Relaxed structures from a DFT study of these cases:
- tetrakis(dimethylamido)titanium adsorbed on a full inhibitor layer of acetic acid (bound by AcOH + OH* → C2H3O2* + H2O; 3.4 per nm²) on amorphous SiO2 with 4.1 OH per nm²
- the reaction [C2H3O2]* + Ti(NMe2)4 → NMe2* + [C2H3O2]Ti(NMe2)3 (Ti(NMe2)4 = tetrakis(dimethylamido)titanium) at a full inhibitor layer of acetic acid (bound by AcOH + OH* → C2H3O2* + H2O; 3.4 per nm²) on amorphous SiO2 with 4.1 OH per nm²
- the reaction O-H* + Ti(NMe2)4 → O-Ti(NMe2)3* + HNMe2 (Ti(NMe2)4 = tetrakis(dimethylamido)titanium) at a full inhibitor layer of acetic acid (bound by AcOH + OH* → C2H3O2* + H2O; 3.4 per nm²) on amorphous SiO2 with 4.1 OH per nm²
- tetrakis(dimethylamido)titanium adsorbed on a full inhibitor layer of acetic acid (bound by AcOH + OH* → C2H3O2* + H2O; 3.4 per nm²), less one molecule per cell, on amorphous SiO2 with 4.1 OH per nm²
- the reaction O-H* + Ti(NMe2)4 → O-Ti(NMe2)3* + HNMe2 (Ti(NMe2)4 = tetrakis(dimethylamido)titanium) at a full inhibitor layer of acetic acid (bound by AcOH + OH* → C2H3O2* + H2O; 3.4 per nm²), less one molecule per cell, on amorphous SiO2 with 4.1 OH per nm²
- the reaction [C2H3O2]* + Ti(NMe2)4 → NMe2* + [C2H3O2]Ti(NMe2)3 (Ti(NMe2)4 = tetrakis(dimethylamido)titanium) at a full inhibitor layer of acetic acid (bound by AcOH + OH* → C2H3O2* + H2O; 3.4 per nm²), less one molecule per cell, on amorphous SiO2 with 4.1 OH per nm²

They can include metastable forms and reference structures, such as a clean host or a free molecule. Learned potentials proposed many of the starting structures, and made any amorphous part.

A slab (C16H39N3O65Si29Ti), relaxed in r2SCAN+rVV10 with the first 34 atoms held:
153
Lattice="12.0481 0 0 -0.1842 12.0409 0 0 0 30" pbc="T T F"
H 6.495 8.504 6
H 1.397 2.37 6.221
H 5.891 4.253 6.189
H 11.44 11.547 6.235
O 0.269 11.591 6.618
O 0.771 2.226 6.933
O 8.161 3.645 7.092
H 10.633 4.226 7.212
Si 6.606 3.958 7.436
Si 6.571 8.685 7.449
Si 0.771 0.764 7.654
O 7.192 10.182 7.744
H 2.94 4.14 7.884
Si 9.444 3.98 8.027
O 5.941 2.668 8.148
O 7.549 7.546 8.092
O 5.076 8.57 8.086
O 2.237 0.405 8.21
O 6.488 5.182 8.481
O 9.145 0.083 8.704
O 11.695 0.874 8.784
O 9.067 5.368 8.81
O 3.884 10.753 8.875
O 9.703 2.679 8.951
Si 7.654 6.183 8.968
Si 7.948 10.878 9.001
Si 3.326 0.06 9.346
Si 10.2 1.178 9.301
Si 4.285 9.267 9.312
O 8.806 9.659 9.647
O 2.968 8.441 9.835
O 6.863 11.426 10.101
O 5.329 9.28 10.562
O 2.308 11.819 10.685
Si 3.016 4.303 9.325
O 3.055 5.9 9.429
O 4.474 1.161 9.659
Si 5.355 2.516 9.655
O 4.373 3.74 9.992
O 1.799 3.63 10.16
O 7.344 6.404 10.552
Si 2.866 7.014 10.55
O 6.54 2.655 10.76
O 10.317 1.082 10.909
O 1.406 6.762 11.214
Si 9.201 9.462 11.218
O 11.741 3.251 11.547
O 10.692 9.974 11.497
O 4.128 7.029 11.579
O 9.055 3.181 11.713
Si 1.306 3.314 11.673
O 8.986 7.957 11.745
Si 7.109 11.473 11.706
Si 10.453 2.359 11.91
Si 4.957 8.407 11.916
Si 7.607 2.487 11.956
Si 7.654 7.059 12.003
Si 1.979 0.288 12.13
O 7.844 0.892 12.108
O 8.229 10.402 12.086
O 1.977 1.928 12.209
O 0.279 11.838 12.281
O 6.392 7.975 12.496
O 1.679 4.584 12.653
Si 1.151 6.135 12.684
O 5.87 11.137 12.689
Si 11.394 10.641 12.792
O 3.959 9.225 12.887
O 7.895 6.023 13.227
O 11.674 6.179 13.238
O 2.713 11.577 13.226
O 10.673 1.874 13.429
O 7.154 2.961 13.445
O 0.218 9.415 13.39
O 1.915 7.202 13.659
O 10.316 11.302 13.837
Si 3.328 10.271 13.959
Si 1.134 8.483 14.34
Si 5.867 11.347 14.315
Si 10.197 0.738 14.466
O 6.069 0.891 14.522
H 5.559 5.839 14.577
Si 7.273 1.928 14.698
H 4.255 7.043 14.674
O 8.668 1.132 14.848
Si 8.215 6.375 14.81
Si 11.218 6.545 14.772
O 9.709 7.034 14.769
O 2.278 9.462 14.903
O 4.507 10.771 14.922
O 7.185 10.605 14.957
H 4.348 2.737 15.073
O 0.963 0.474 15.202
C 5.075 6.573 15.221
O 7.267 7.655 15.265
O 0.104 7.755 15.366
O 11.397 5.181 15.655
H 2.13 5.426 15.71
C 5.994 7.655 15.721
O 10.922 0.794 15.944
O 8.112 5.247 15.902
H 9.346 9.879 15.983
C 0.195 0.559 16.13
C 4.523 2.656 16.149
O 6.964 2.749 16.073
H 4.649 6.072 16.091
C 7.448 10.832 16.28
H 4.536 1.59 16.379
C 0.306 4.566 16.394
C 5.827 3.282 16.518
O 5.623 8.527 16.462
C 1.566 5.342 16.643
H 3.725 3.157 16.688
O 0.115 3.451 16.794
C 8.628 10.076 16.776
O 6.77 11.585 16.933
H 1.355 6.356 16.98
H 8.249 9.116 17.13
O 5.895 4.255 17.243
H 9.667 7.462 17.172
H 2.169 4.818 17.38
H 9.719 3.02 17.498
C 0.543 0.412 17.571
H 9.076 10.608 17.613
H 1.59 0.142 17.677
H 11.262 6.886 17.682
H 8.653 1.632 17.802
Ti 7.926 5.11 17.876
C 10.222 7.035 18.007
H 11.769 11.693 18.026
H 0.338 1.358 18.074
C 9.092 2.532 18.25
N 9.632 5.805 18.473
H 4.773 7.051 18.545
N 8.066 3.432 18.741
H 4.92 5.302 18.819
N 6.758 6.365 18.788
H 10.267 7.797 18.802
H 6.657 8.468 18.905
H 9.757 2.209 19.066
C 5.334 6.27 19.08
H 6.627 1.946 19.15
H 8.274 7.787 19.17
H 11.453 5.08 19.265
C 7.216 7.628 19.344
C 7.134 2.796 19.636
C 10.416 5.287 19.575
H 6.378 3.508 19.97
H 9.979 4.373 19.966
H 5.165 6.435 20.154
H 10.47 6.02 20.395
H 7.046 7.659 20.431
H 7.644 2.398 20.525

A slab (C10H22O65Si29), relaxed in r2SCAN+rVV10 with the first 34 atoms held:
126
Lattice="12.0481 0 0 -0.1842 12.0409 0 0 0 27.5" pbc="T T F"
H 6.495 8.504 6
H 1.397 2.37 6.221
H 5.891 4.253 6.189
H 11.44 11.547 6.235
O 0.269 11.591 6.618
O 0.771 2.226 6.933
O 8.161 3.645 7.092
H 10.633 4.226 7.212
Si 6.606 3.958 7.436
Si 6.571 8.685 7.449
Si 0.771 0.764 7.654
O 7.192 10.182 7.743
H 2.94 4.14 7.884
Si 9.444 3.98 8.027
O 5.941 2.668 8.148
O 7.549 7.546 8.092
O 5.076 8.57 8.086
O 2.237 0.405 8.21
O 6.488 5.182 8.481
O 9.145 0.083 8.704
O 11.695 0.874 8.784
O 9.067 5.368 8.81
O 3.884 10.753 8.875
O 9.703 2.679 8.951
Si 7.654 6.183 8.968
Si 7.948 10.878 9
Si 3.326 0.06 9.347
Si 10.2 1.178 9.301
Si 4.285 9.267 9.312
O 8.806 9.659 9.647
O 2.968 8.441 9.835
O 6.863 11.426 10.101
O 5.329 9.28 10.562
O 2.308 11.819 10.685
Si 3.002 4.295 9.329
O 2.996 5.889 9.476
O 4.473 1.164 9.66
Si 5.353 2.52 9.656
O 4.374 3.749 9.989
O 1.795 3.569 10.133
O 7.305 6.457 10.519
Si 2.842 7.025 10.584
O 6.542 2.644 10.763
O 10.338 1.104 10.908
Si 9.199 9.473 11.215
O 1.409 6.788 11.308
O 10.687 9.989 11.486
O 11.746 3.28 11.574
O 4.133 7.038 11.584
Si 1.319 3.308 11.664
O 9.004 7.962 11.738
Si 7.108 11.484 11.711
O 9.049 3.177 11.766
Si 10.465 2.371 11.924
Si 4.971 8.405 11.922
Si 7.602 2.463 11.965
Si 7.663 7.078 11.959
Si 1.998 0.287 12.134
O 7.907 0.881 12.072
O 8.193 10.374 12.092
O 1.971 1.918 12.215
O 0.306 11.816 12.297
O 6.407 7.958 12.523
O 1.759 4.571 12.607
O 5.878 11.263 12.746
Si 1.22 6.101 12.78
Si 11.424 10.612 12.781
O 4.005 9.244 12.904
O 7.965 5.923 13.036
O 2.757 11.593 13.225
O 10.738 1.827 13.42
O 7.055 2.861 13.446
O 11.753 6.071 13.387
O 0.239 9.375 13.355
O 1.958 7.221 13.713
O 10.343 11.248 13.842
Si 3.35 10.284 13.968
H 5.601 4.797 14.09
H 5.118 6.468 14.313
Si 10.232 0.695 14.437
Si 1.153 8.488 14.357
Si 5.888 11.376 14.384
Si 8.542 5.716 14.528
O 9.189 4.243 14.612
O 6.129 0.876 14.809
O 8.701 1.067 14.792
Si 7.335 1.937 14.76
C 5.2 5.504 14.819
Si 11.282 6.519 14.886
O 9.701 6.823 14.853
O 2.278 9.5 14.906
O 7.158 10.476 14.933
O 4.527 10.757 14.958
O 0.975 0.264 15.225
H 4.218 5.185 15.159
O 0.082 7.819 15.391
H 9.4 3.908 15.512
O 1.568 4.914 15.48
O 7.417 5.992 15.678
H 9.438 9.585 15.716
O 10.952 0.756 15.929
O 11.479 5.319 16.015
C 6.125 5.642 15.984
C 0.187 0.369 16.131
O 7.166 2.827 16.124
C 0.61 4.672 16.173
C 7.602 10.537 16.222
H 8.236 8.526 16.417
C 8.667 9.528 16.485
O 7.159 11.326 17.017
O 9.166 3.193 17.068
O 5.82 5.519 17.136
C 7.982 2.967 17.195
H 11.714 3.05 17.16
H 1.467 3.073 17.273
C 0.558 3.668 17.273
H 9.085 9.68 17.476
C 0.474 0.068 17.565
H 1.546 0 17.723
H -0.169 11.146 17.806
H 0.019 0.812 18.217
H 0.455 4.192 18.226
H 6.798 1.858 18.535
C 7.256 2.847 18.483
H 6.456 3.589 18.494
H 7.937 3.002 19.315

A slab (C10H22O65Si29), relaxed in r2SCAN+rVV10 with the first 34 atoms held:
126
Lattice="12.0481 0 0 -0.1842 12.0409 0 0 0 27.5" pbc="T T F"
H 6.495 8.504 6
H 1.397 2.37 6.221
H 5.891 4.253 6.189
H 11.44 11.547 6.235
O 0.269 11.591 6.618
O 0.771 2.226 6.933
O 8.161 3.645 7.092
H 10.633 4.226 7.212
Si 6.606 3.958 7.436
Si 6.571 8.685 7.449
Si 0.771 0.764 7.654
O 7.192 10.182 7.743
H 2.94 4.14 7.884
Si 9.444 3.98 8.027
O 5.941 2.668 8.148
O 7.549 7.546 8.092
O 5.076 8.57 8.086
O 2.237 0.405 8.21
O 6.488 5.182 8.481
O 9.145 0.083 8.704
O 11.695 0.874 8.784
O 9.067 5.368 8.81
O 3.884 10.753 8.875
O 9.703 2.679 8.951
Si 7.654 6.183 8.968
Si 7.948 10.878 9
Si 3.326 0.06 9.347
Si 10.2 1.178 9.301
Si 4.285 9.267 9.312
O 8.806 9.659 9.647
O 2.968 8.441 9.835
O 6.863 11.426 10.101
O 5.329 9.28 10.562
O 2.308 11.819 10.685
Si 3.007 4.3 9.328
O 3.011 5.894 9.475
O 4.471 1.163 9.661
Si 5.354 2.519 9.659
O 4.374 3.747 9.988
O 1.794 3.586 10.133
O 7.307 6.461 10.519
Si 2.845 7.026 10.586
O 6.533 2.638 10.778
O 10.341 1.102 10.904
Si 9.2 9.473 11.214
O 1.412 6.782 11.305
O 10.69 9.998 11.468
O 11.739 3.288 11.563
O 4.131 7.046 11.593
O 9.044 3.181 11.743
Si 1.31 3.322 11.661
O 9.007 7.963 11.739
Si 7.111 11.483 11.713
Si 10.458 2.376 11.913
Si 4.972 8.411 11.924
Si 7.606 2.46 11.972
Si 7.665 7.079 11.962
Si 1.996 0.299 12.126
O 7.916 0.879 12.074
O 8.196 10.373 12.091
O 1.965 1.929 12.207
O 0.307 11.831 12.328
O 6.407 7.96 12.524
O 1.751 4.575 12.617
Si 1.221 6.11 12.784
Si 11.42 10.608 12.77
O 5.886 11.262 12.752
O 3.999 9.266 12.892
O 7.963 5.92 13.037
O 0.256 9.375 13.32
O 2.729 11.624 13.255
O 10.725 1.822 13.397
O 11.753 6.088 13.385
O 7.094 2.852 13.466
O 1.965 7.236 13.707
O 10.36 11.24 13.842
Si 3.351 10.3 13.962
H 5.588 4.787 14.056
H 5.166 6.47 14.308
Si 1.151 8.498 14.346
Si 10.269 0.689 14.439
Si 5.905 11.367 14.395
Si 8.555 5.693 14.521
O 9.244 4.236 14.577
O 6.166 0.869 14.813
O 8.745 1.048 14.834
Si 7.38 1.919 14.777
C 5.207 5.494 14.796
O 9.693 6.82 14.849
Si 11.276 6.536 14.884
O 2.265 9.528 14.897
O 7.126 10.418 14.954
O 4.516 10.783 14.953
H 4.212 5.206 15.123
O 0.076 7.84 15.377
H 9.474 3.89 15.466
O 1.595 5.005 15.511
O 11.291 0.907 15.735
O 7.429 5.898 15.682
O 11.49 5.348 16.019
C 6.127 5.575 15.969
H 8.961 9.006 16.014
O 7.228 2.813 16.141
C 0.644 4.756 16.212
C 7.347 10.354 16.314
H 7.475 8.271 16.596
C 8.123 9.146 16.693
C 11.159 0.071 16.795
O 10.08 11.307 16.847
O 9.258 3.116 17.042
H 11.926 3.023 17.108
O 5.812 5.431 17.116
O 6.9 11.188 17.055
C 8.071 2.924 17.195
C 0.618 3.788 17.34
H 1.115 0.526 17.404
H 1.6 3.345 17.472
H 8.468 9.237 17.717
C 0.154 0.27 17.845
H 0.291 4.287 18.253
H 0.046 11.412 18.45
H 11.894 1.1 18.484
C 7.368 2.806 18.497
H 6.566 3.546 18.523
H 6.911 1.816 18.554
H 8.061 2.958 19.318

A slab (C18H46N4O65Si29Ti), relaxed in r2SCAN+rVV10 with the first 34 atoms held:
163
Lattice="12.0481 0 0 -0.1842 12.0409 0 0 0 30" pbc="T T F"
H 6.495 8.504 6
H 1.397 2.37 6.221
H 5.891 4.253 6.189
H 11.44 11.547 6.235
O 0.269 11.591 6.618
O 0.771 2.226 6.933
O 8.161 3.645 7.092
H 10.633 4.226 7.212
Si 6.606 3.958 7.436
Si 6.571 8.685 7.449
Si 0.771 0.764 7.654
O 7.192 10.182 7.744
H 2.94 4.14 7.884
Si 9.444 3.98 8.027
O 5.941 2.668 8.148
O 7.549 7.546 8.092
O 5.076 8.57 8.086
O 2.237 0.405 8.21
O 6.488 5.182 8.481
O 9.145 0.083 8.704
O 11.695 0.874 8.784
O 9.067 5.368 8.81
O 3.884 10.753 8.875
O 9.703 2.679 8.951
Si 7.654 6.183 8.968
Si 7.948 10.878 9.001
Si 3.326 0.06 9.346
Si 10.2 1.178 9.301
Si 4.285 9.267 9.312
O 8.806 9.659 9.647
O 2.968 8.441 9.835
O 6.863 11.426 10.101
O 5.329 9.28 10.562
O 2.308 11.819 10.685
Si 2.988 4.291 9.332
O 2.915 5.88 9.523
O 4.468 1.171 9.663
Si 5.352 2.528 9.659
O 4.373 3.762 9.983
O 1.794 3.512 10.11
O 7.294 6.456 10.514
Si 2.804 7.037 10.618
O 6.542 2.655 10.77
O 10.372 1.115 10.905
Si 9.22 9.49 11.212
O 1.387 6.809 11.398
O 10.71 9.979 11.52
O 11.757 3.31 11.605
O 4.119 7.041 11.59
Si 1.332 3.298 11.651
O 9.015 7.974 11.693
Si 7.122 11.493 11.708
O 9.068 3.187 11.763
Si 10.481 2.377 11.926
Si 7.674 7.106 11.933
Si 4.972 8.401 11.918
O 7.945 0.886 12.034
Si 7.623 2.464 11.957
Si 2.013 0.269 12.144
O 8.206 10.382 12.089
O 1.94 1.898 12.221
O 0.363 11.715 12.372
O 6.411 7.961 12.514
O 1.851 4.562 12.558
O 5.897 11.303 12.752
Si 1.288 6.067 12.868
O 4.016 9.262 12.887
Si 11.439 10.541 12.853
O 8.045 5.987 13.018
O 2.833 11.645 13.221
O 10.746 1.809 13.414
O 7.101 2.833 13.451
O 0.166 9.253 13.46
O -0.09 5.835 13.712
O 2.042 7.212 13.756
Si 3.38 10.309 13.95
O 10.358 11.222 13.884
H 6.049 4.857 14.193
Si 10.254 0.678 14.445
H 3.202 3.585 14.429
Si 1.209 8.455 14.421
Si 5.908 11.376 14.392
Si 8.655 5.96 14.51
O 9.169 4.443 14.731
O 9.888 6.997 14.715
O 8.712 1.018 14.786
Si 7.359 1.918 14.773
H 1.541 3.239 14.837
H 4.903 6.057 14.779
O 6.146 0.868 14.862
O 2.29 9.549 14.869
O 7.188 10.468 14.902
O 4.551 10.749 14.958
C 5.537 5.219 15.083
Si 11.374 6.449 15.127
C 2.547 3.277 15.246
O 0.965 0.105 15.29
H 11.69 3.692 15.442
H 4.923 4.44 15.519
H 2.861 2.286 15.572
H 8.932 4.014 15.563
O 7.552 6.429 15.62
O 0.281 7.734 15.557
H 9.422 9.685 15.796
O 10.998 0.866 15.914
O 7.335 2.909 16.054
C 6.503 5.69 16.119
H 4.398 8.147 16.091
C 0.248 0.556 16.15
C 7.489 10.478 16.231
O 2.014 5.386 16.266
C 2.681 4.268 16.384
C 11.486 4.015 16.462
N 11.279 5.464 16.528
H 8.316 8.575 16.586
C 8.651 9.616 16.563
H 10.59 3.492 16.807
H 4.16 6.584 16.924
O 6.845 11.126 17.018
H 0.269 3.701 17.095
C 4.154 7.665 17.05
H 11.544 9.027 17.229
H 3.221 10.15 17.214
O 3.426 3.993 17.321
H 9.3 5.28 17.327
O 6.423 5.514 17.299
C 7.422 2.652 17.43
H 1.423 1.643 17.525
C 10.234 5.823 17.502
H 10.024 6.89 17.468
H 9.029 9.896 17.54
C 0.682 0.84 17.552
H 5.868 1.237 17.566
N 2.868 8.1 17.555
H 5.354 2.91 17.784
Ti 1.558 6.762 17.761
H 4.956 7.917 17.758
H 1.005 12 17.945
C 6.145 2.192 18.019
O 8.463 2.868 17.976
C 2.898 9.472 18.012
H 11.899 1.127 18.19
C 11.465 8.878 18.304
H 1.913 9.774 18.362
H 10.566 5.585 18.515
H 10.41 8.698 18.556
N 0.252 7.797 18.773
H 3.61 9.583 18.843
H 11.732 9.826 18.801
H 0.484 4.662 19.016
H 6.26 2.076 19.093
N 2.252 5.784 19.189
H 1.95 3.703 19.313
C 1.44 4.645 19.552
H 4.127 4.954 19.619
H 4.062 6.724 19.625
C 3.512 5.822 19.886
C 0.033 7.664 20.203
H 11.029 7.421 20.425
H 1.201 4.65 20.625
H 0.67 6.897 20.632
H 0.248 8.612 20.72
H 3.354 5.814 20.974

A slab (C10H25NO63Si29), relaxed in r2SCAN+rVV10 with the first 34 atoms held:
128
Lattice="12.0481 0 0 -0.1842 12.0409 0 0 0 30" pbc="T T F"
H 6.495 8.504 6
H 1.397 2.37 6.221
H 5.891 4.253 6.189
H 11.44 11.547 6.235
O 0.269 11.591 6.618
O 0.771 2.226 6.933
O 8.161 3.645 7.092
H 10.633 4.226 7.212
Si 6.606 3.958 7.436
Si 6.571 8.685 7.449
Si 0.771 0.764 7.654
O 7.192 10.182 7.744
H 2.94 4.14 7.884
Si 9.444 3.98 8.027
O 5.941 2.668 8.148
O 7.549 7.546 8.092
O 5.076 8.57 8.086
O 2.237 0.405 8.21
O 6.488 5.182 8.481
O 9.145 0.083 8.704
O 11.695 0.874 8.784
O 9.067 5.368 8.81
O 3.884 10.753 8.875
O 9.703 2.679 8.951
Si 7.654 6.183 8.968
Si 7.948 10.878 9.001
Si 3.326 0.06 9.346
Si 10.2 1.178 9.301
Si 4.285 9.267 9.312
O 8.806 9.659 9.647
O 2.968 8.441 9.835
O 6.863 11.426 10.101
O 5.329 9.28 10.562
O 2.308 11.819 10.685
Si 3.002 4.297 9.331
O 2.997 5.891 9.474
O 4.472 1.163 9.66
Si 5.353 2.519 9.656
O 4.372 3.746 9.989
O 1.793 3.589 10.152
O 7.314 6.452 10.523
Si 2.849 7.026 10.584
O 6.54 2.644 10.764
O 10.334 1.098 10.905
Si 9.203 9.474 11.214
O 1.413 6.801 11.307
O 10.69 9.997 11.471
O 11.745 3.269 11.592
O 4.139 7.034 11.583
Si 1.318 3.31 11.679
O 9.012 7.963 11.736
Si 7.107 11.477 11.711
O 9.048 3.171 11.766
Si 10.459 2.358 11.927
Si 4.977 8.401 11.922
Si 7.601 2.458 11.967
Si 7.676 7.074 11.964
Si 1.998 0.288 12.134
O 7.903 0.876 12.071
O 8.195 10.372 12.092
O 1.983 1.924 12.224
O 0.298 11.838 12.284
O 6.413 7.952 12.52
O 1.735 4.577 12.639
O 5.877 11.25 12.743
Si 1.181 6.114 12.765
Si 11.439 10.611 12.763
O 4.001 9.232 12.902
O 7.984 5.928 13.049
O 2.75 11.584 13.223
O 0.3 9.385 13.285
O 10.725 1.799 13.415
O 7.056 2.849 13.45
O 11.716 6.084 13.356
O 1.922 7.177 13.762
O 10.358 11.22 13.843
H 5.638 4.837 14.035
Si 3.342 10.273 13.966
H 5.148 6.498 14.321
Si 10.229 0.664 14.435
Si 1.13 8.493 14.354
Si 5.883 11.36 14.383
Si 8.573 5.711 14.54
H 11.959 3.734 14.572
O 9.2 4.226 14.622
O 6.124 0.861 14.804
O 8.695 1.034 14.787
Si 7.336 1.916 14.759
C 5.232 5.514 14.788
Si 11.325 6.484 14.915
O 9.727 6.8 14.886
O 2.275 9.486 14.904
O 7.148 10.455 14.932
O 4.52 10.746 14.954
H 4.25 5.18 15.111
O 0.97 0.304 15.21
O 0.009 7.897 15.36
H 9.373 3.896 15.533
C 0.111 3.918 15.625
O 7.434 5.969 15.688
H 9.417 9.527 15.701
H 1.163 3.677 15.827
O 10.946 0.771 15.924
N 11.87 5.295 15.975
C 6.146 5.609 15.968
C 0.216 0.536 16.122
O 7.172 2.808 16.119
H 11.532 3.234 16.208
C 7.603 10.519 16.219
H 8.207 8.502 16.434
C 8.655 9.497 16.481
O 7.172 11.318 17.011
O 9.132 3.254 17.107
O 5.822 5.442 17.11
C 7.963 2.949 17.207
C -0.014 5.571 17.393
H 9.09 9.656 17.463
C 0.592 0.616 17.564
H 11.821 6.618 17.61
H 1.645 0.383 17.687
H 1.016 5.366 17.709
H 0.379 1.621 17.932
H 11.359 4.949 17.993
H 11.837 11.971 18.143
H 6.823 1.714 18.47
C 7.231 2.727 18.478
H 6.393 3.425 18.514
H 7.891 2.871 19.327

A molecule (C8H21N3O2Ti), relaxed in r2SCAN+rVV10:
35
C8H21N3O2Ti
C -2.912 0.019 -2.96
C -1.844 -0.009 -1.914
O -2.056 0.515 -0.773
O -0.729 -0.563 -2.124
H -2.509 -0.254 -3.931
H -3.374 1.005 -2.993
H -3.691 -0.693 -2.682
Ti -0.113 -0.019 -0.095
C 1.963 -2.269 0.248
N 0.64 -1.706 0.269
C -0.414 -2.678 0.453
H 2.07 -3.018 -0.55
H 2.7 -1.483 0.084
H 2.2 -2.769 1.198
H -0.418 -3.436 -0.343
H -1.398 -2.186 0.44
H -0.331 -3.194 1.42
C 1.849 2.271 0.156
N 1.298 1.15 -0.571
C 2 0.921 -1.821
H 1.319 2.41 1.096
H 1.779 3.199 -0.429
H 2.914 2.111 0.379
H 3.071 0.75 -1.64
H 1.597 0.053 -2.342
H 1.915 1.786 -2.493
C -0.274 -0.036 2.928
N -0.56 0.595 1.66
C -1.362 1.788 1.835
H 0.325 -0.933 2.78
H 0.282 0.643 3.591
H -1.199 -0.312 3.458
H -1.557 2.273 0.879
H -2.332 1.559 2.299
H -0.85 2.51 2.489

A slab (C16H44N4O64Si29Ti), relaxed in r2SCAN+rVV10 with the first 34 atoms held:
158
Lattice="12.0481 0 0 -0.1842 12.0409 0 0 0 30" pbc="T T F"
H 6.495 8.504 6
H 1.397 2.37 6.221
H 5.891 4.253 6.189
H 11.44 11.547 6.236
O 0.269 11.591 6.618
O 0.771 2.226 6.933
O 8.161 3.645 7.092
H 10.633 4.226 7.212
Si 6.606 3.958 7.436
Si 6.571 8.685 7.449
Si 0.771 0.764 7.654
O 7.192 10.182 7.744
H 2.94 4.14 7.884
Si 9.444 3.98 8.027
O 5.941 2.668 8.148
O 7.549 7.546 8.092
O 5.076 8.57 8.086
O 2.237 0.405 8.21
O 6.488 5.182 8.481
O 9.145 0.083 8.704
O 11.695 0.874 8.784
O 9.067 5.368 8.81
O 3.884 10.753 8.875
O 9.703 2.679 8.951
Si 7.654 6.183 8.968
Si 7.948 10.878 9.001
Si 3.326 0.06 9.346
Si 10.2 1.178 9.301
Si 4.285 9.267 9.312
O 8.806 9.659 9.647
O 2.968 8.441 9.835
O 6.863 11.426 10.101
O 5.329 9.28 10.562
O 2.308 11.819 10.685
Si 2.996 4.299 9.326
O 2.992 5.893 9.471
O 4.47 1.165 9.662
Si 5.348 2.525 9.655
O 4.365 3.75 9.986
O 1.786 3.575 10.127
O 7.318 6.459 10.524
Si 2.841 7.024 10.584
O 6.534 2.666 10.759
O 10.336 1.103 10.905
Si 9.204 9.487 11.218
O 1.41 6.788 11.308
O 10.686 10.02 11.501
O 11.737 3.285 11.566
O 4.135 7.035 11.581
Si 1.309 3.316 11.658
O 9.008 7.977 11.744
Si 7.108 11.491 11.709
O 9.042 3.185 11.756
Si 10.455 2.373 11.92
Si 4.972 8.401 11.918
Si 7.594 2.477 11.96
Si 7.673 7.085 11.964
Si 2.006 0.294 12.132
O 7.89 0.895 12.052
O 8.2 10.389 12.095
O 1.965 1.924 12.207
O 0.327 11.812 12.362
O 6.407 7.958 12.523
O 1.76 4.572 12.605
O 5.884 11.255 12.746
Si 1.226 6.106 12.784
Si 11.417 10.611 12.817
O 3.99 9.25 12.88
O 7.983 5.938 13.05
O 2.761 11.625 13.25
O 10.728 1.821 13.401
O 7.041 2.87 13.442
O 11.761 6.062 13.395
O 0.212 9.352 13.372
O 1.964 7.235 13.707
O 10.383 11.264 13.902
Si 3.353 10.285 13.954
H 5.611 4.806 14.06
H 5.115 6.46 14.373
Si 1.148 8.485 14.372
Si 5.891 11.375 14.383
Si 10.243 0.72 14.475
Si 8.553 5.711 14.543
O 9.185 4.227 14.603
O 8.67 1.038 14.726
Si 7.324 1.922 14.739
O 6.096 0.882 14.793
C 5.21 5.471 14.828
Si 11.305 6.491 14.905
O 9.723 6.793 14.892
O 2.262 9.531 14.889
O 4.533 10.739 14.944
O 7.149 10.483 14.961
H 4.234 5.126 15.16
O 0.101 7.789 15.409
H 9.457 3.884 15.475
O 1.623 4.972 15.478
O 7.421 5.973 15.687
H 9.371 9.467 15.778
O 11.018 0.879 15.883
O 11.52 5.271 16.015
C 6.148 5.553 15.987
O 7.202 2.785 16.132
C 0.682 4.678 16.175
H 3.23 7.264 16.212
C 7.62 10.576 16.24
H 10.581 1.482 16.5
H 8.088 8.53 16.516
C 8.598 9.497 16.546
H 5.248 8.615 16.551
H 11.713 10.268 16.64
H 0.562 2.664 16.76
O 9.252 2.914 17.023
H 3.116 11.425 16.962
O 7.261 11.447 16.992
O 5.87 5.329 17.131
C 8.047 2.811 17.18
C 0.698 3.637 17.242
C 3.077 7.281 17.304
H 0.806 11.459 17.277
H 4.778 0.167 17.515
H 2 7.225 17.484
H 9.037 9.657 17.526
C 5.042 8.625 17.636
C 0.098 10.68 17.566
H 3.208 0.974 17.744
H 1.674 3.633 17.723
H 3.548 6.37 17.699
C 3.536 12.039 17.766
H 11.395 8.127 17.916
N 3.629 8.476 17.9
H 11.945 3.782 17.962
H 5.409 9.572 18.038
H 5.624 7.805 18.081
H 11.319 11.171 18.104
N 0.731 9.661 18.365
H 6.833 1.769 18.534
C 7.353 2.729 18.486
H 6.598 3.516 18.527
C 11.837 8.647 18.78
Ti 2.567 9.653 18.965
N 3.384 11.377 19.042
H 8.062 2.821 19.302
H 0.276 7.898 19.41
H 11.004 9.08 19.359
H 5.267 0.168 19.974
C 4.181 0.06 20.126
H 3.765 1.075 20.221
H 3.966 7.323 20.476
N 2.607 8.886 20.708
H 3.841 11.577 21.07
C 3.315 7.75 21.239
H 1.188 10.344 21.226
H 2.621 6.965 21.58
C 1.717 9.496 21.672
H 0.959 8.785 22.035
H 3.934 8.027 22.106
H 2.264 9.87 22.551
